Relaxed structures from a DFT study of Si on As's site next to interstitial H in GaAs (F-43m)

They can include metastable forms, forms that only their symmetry keeps from distorting, and reference structures, such as a clean host or a free molecule. Many lattices were held, and may come from another functional. Learned potentials proposed many of the starting structures, and made any amorphous part.

A supercell with the defect (107 As, 108 Ga, 1 H and 1 Si atoms), relaxed in r2SCAN:
217
Lattice="0 0 -17.0037 17.0042 0 0 0 -17.0043 0" pbc="T T T"
Ga 11.339 -17.002 -17.001
Ga 11.334 -11.341 -17
Ga 14.19 -8.499 -16.984
Ga 0.003 -5.665 -17
Ga 5.663 -5.671 -17
Ga 8.506 -2.818 -16.987
Ga 14.173 -2.832 -17.001
As 1.417 -15.587 -15.587
As 7.084 -15.588 -15.588
As 12.755 -15.585 -15.585
As 4.251 -12.753 -15.589
As 9.919 -12.757 -15.584
As 15.588 -12.752 -15.587
As 1.416 -9.92 -15.587
As 7.086 -9.918 -15.588
As 12.755 -9.92 -15.587
As 4.246 -7.085 -15.584
As 9.92 -7.084 -15.592
As 15.599 -7.082 -15.575
As 1.419 -4.249 -15.585
As 7.084 -4.25 -15.587
As 12.757 -4.247 -15.582
As 4.252 -1.416 -15.587
As 9.922 -1.407 -15.577
As 15.589 -1.415 -15.585
Ga 8.502 -17.002 -14.167
Ga -0.001 -14.171 -14.171
Ga 5.666 -14.172 -14.173
Ga 11.337 -14.171 -14.169
Ga 2.832 -11.339 -14.173
Ga 8.501 -11.338 -14.172
Ga 14.17 -11.336 -14.171
Ga 0.004 -8.503 -14.166
Ga 5.666 -8.503 -14.173
Ga 11.336 -8.501 -14.174
Ga 2.833 -5.667 -14.168
Ga 8.504 -5.668 -14.174
Ga 14.174 -5.665 -14.167
Ga 0.001 -2.833 -14.169
Ga 5.669 -2.835 -14.171
Ga 11.339 -2.83 -14.167
Ga 2.834 -0.001 -14.171
Ga 14.172 0.001 -14.169
As 4.25 -15.588 -12.754
As 9.921 -15.59 -12.756
As 15.587 -15.587 -12.753
As 1.416 -12.754 -12.754
As 7.083 -12.756 -12.757
As 12.754 -12.753 -12.754
As 4.248 -9.921 -12.757
As 9.919 -9.92 -12.757
As 15.587 -9.92 -12.754
As 1.415 -7.083 -12.755
As 7.084 -7.085 -12.757
As 12.754 -7.085 -12.755
As 4.251 -4.25 -12.754
As 9.919 -4.25 -12.755
As 15.589 -4.249 -12.751
As 1.417 -1.416 -12.753
As 7.084 -1.417 -12.754
As 12.755 -1.415 -12.751
Ga 2.831 -14.173 -11.339
Ga 8.497 -14.183 -11.348
Ga 14.17 -14.171 -11.336
Ga 5.662 -11.342 -11.344
Ga 11.337 -11.335 -11.341
Ga 17.001 -11.339 -11.338
Ga 2.823 -8.507 -11.347
Ga 8.498 -8.506 -11.344
Ga 14.171 -8.502 -11.338
Ga 0.002 -5.668 -11.337
Ga 5.67 -5.667 -11.34
Ga 11.341 -5.663 -11.342
Ga 2.834 -2.835 -11.336
Ga 8.503 -2.833 -11.338
Ga 14.172 -2.833 -11.335
Ga -0.001 -0.001 -11.336
Ga 5.666 -0.004 -11.338
Ga 11.337 0.001 -11.337
As 1.416 -15.588 -9.92
As 7.083 -15.592 -9.922
As 12.754 -15.588 -9.919
As 4.248 -12.756 -9.922
As 9.924 -12.775 -9.941
As 15.585 -12.753 -9.919
As 1.413 -9.921 -9.922
As 7.08 -9.924 -9.928
As 12.752 -9.919 -9.919
As 4.23 -7.08 -9.94
As 9.918 -7.086 -9.931
As 15.59 -7.085 -9.924
As 7.085 -4.251 -9.919
As 1.416 -4.25 -9.919
As 12.754 -4.25 -9.92
As 4.251 -1.419 -9.919
As 9.919 -1.414 -9.923
As 15.587 -1.416 -9.918
Ga 5.662 -14.179 -8.508
Ga 11.338 -14.175 -8.5
Ga 17.001 -14.172 -8.504
Ga 8.495 -11.378 -8.543
Ga 2.826 -11.342 -8.508
Ga 14.171 -11.335 -8.5
Ga 5.629 -8.508 -8.541
Ga 11.345 -8.481 -8.513
Ga 17.002 -8.503 -8.504
Ga 2.83 -5.667 -8.5
Ga 8.526 -5.657 -8.513
Ga 14.174 -5.67 -8.507
Ga -0.001 -2.835 -8.502
Ga 5.67 -2.833 -8.5
Ga 11.335 -2.83 -8.507
Ga 2.832 -0.004 -8.504
Ga 8.502 -0.003 -8.504
Ga 14.17 -0.001 -8.501
As 4.248 -15.592 -7.087
As 9.919 -15.591 -7.086
As 15.587 -15.588 -7.086
As 1.413 -12.756 -7.087
As 7.08 -12.762 -7.091
As 12.752 -12.752 -7.084
As 9.94 -9.975 -7.141
As 4.243 -9.924 -7.09
As 15.586 -9.918 -7.084
As 1.413 -7.085 -7.086
As 7.032 -7.059 -7.138
As 12.758 -7.075 -7.088
As 4.251 -4.251 -7.085
As 9.931 -4.246 -7.086
As 15.587 -4.25 -7.086
As 1.416 -1.417 -7.086
As 7.087 -1.418 -7.084
As 12.755 -1.417 -7.086
Ga 8.243 -8.758 -5.927
Ga 0.003 -17.001 -5.668
Ga 2.822 -14.183 -5.673
Ga 8.499 -14.179 -5.671
Ga 14.171 -14.172 -5.667
Ga 5.627 -11.378 -5.675
Ga 17.002 -11.338 -5.669
Ga 2.826 -8.506 -5.672
Ga 14.164 -8.502 -5.668
Ga 11.356 -5.652 -5.657
Ga 17 -5.668 -5.666
Ga 2.832 -2.833 -5.667
Ga 8.503 -2.841 -5.667
Ga 14.187 -2.818 -5.664
Ga 5.667 -0.003 -5.669
Ga 11.336 -0.005 -5.666
Ga 11.346 -11.346 -5.645
Ga 5.657 -5.657 -5.645
H 9.252 -7.82 -4.923
As 7.084 -15.591 -4.251
As 12.754 -15.589 -4.251
As 9.918 -12.765 -4.252
As 15.59 -12.757 -4.251
As 1.413 -9.92 -4.251
As 4.239 -7.086 -4.252
As 15.582 -7.084 -4.25
As 1.415 -4.25 -4.252
As 12.779 -4.225 -4.253
As 4.247 -1.414 -4.251
As 1.414 -15.589 -4.249
As 4.229 -12.775 -4.246
As 7.03 -9.974 -4.23
As 12.758 -9.919 -4.239
As 7.084 -4.246 -4.239
As 9.92 -1.421 -4.25
As 15.597 -1.406 -4.248
Si 10.112 -6.896 -4.059
Ga 14.174 -17.002 -2.831
Ga 0.001 -14.171 -2.834
Ga 5.67 -14.175 -2.833
Ga 11.341 -14.176 -2.829
Ga 2.829 -11.335 -2.833
Ga 8.526 -11.345 -2.824
Ga 14.174 -11.341 -2.836
Ga 5.657 -8.481 -2.825
Ga 11.36 -8.487 -2.81
Ga 17 -8.501 -2.834
Ga 2.828 -5.663 -2.829
Ga 8.514 -5.653 -2.815
Ga 14.172 -5.661 -2.827
Ga 0.003 -2.83 -2.831
Ga 5.664 -2.83 -2.836
Ga 11.342 -2.834 -2.828
Ga 2.834 0.002 -2.833
Ga 8.504 -0.005 -2.834
As 4.251 -15.587 -1.416
As 9.919 -15.589 -1.416
As 15.589 -15.585 -1.415
As 1.416 -12.753 -1.416
As 7.086 -12.752 -1.418
As 12.754 -12.753 -1.416
As 4.251 -9.919 -1.418
As 9.931 -9.919 -1.412
As 15.587 -9.92 -1.416
As 1.415 -7.085 -1.416
As 7.082 -7.075 -1.412
As 12.784 -7.085 -1.386
As 4.25 -4.25 -1.416
As 9.917 -4.225 -1.391
As 15.592 -4.247 -1.414
As 1.419 -1.415 -1.415
As 7.085 -1.417 -1.416
As 12.756 -1.413 -1.414
Ga 2.834 -14.171 -0.001
Ga 8.503 -14.172 0.001
Ga 14.172 -14.169 0.001
Ga 0 -11.336 -0.001
Ga 5.67 -11.335 0.001
Ga 2.832 -8.502 0.001
Ga 8.502 -8.502 -0.006
Ga 11.343 -5.661 0.001
Ga 2.835 -2.833 0.001
Ga 0.001 0.001 0.001
Ga 5.669 -0.001 -0.001
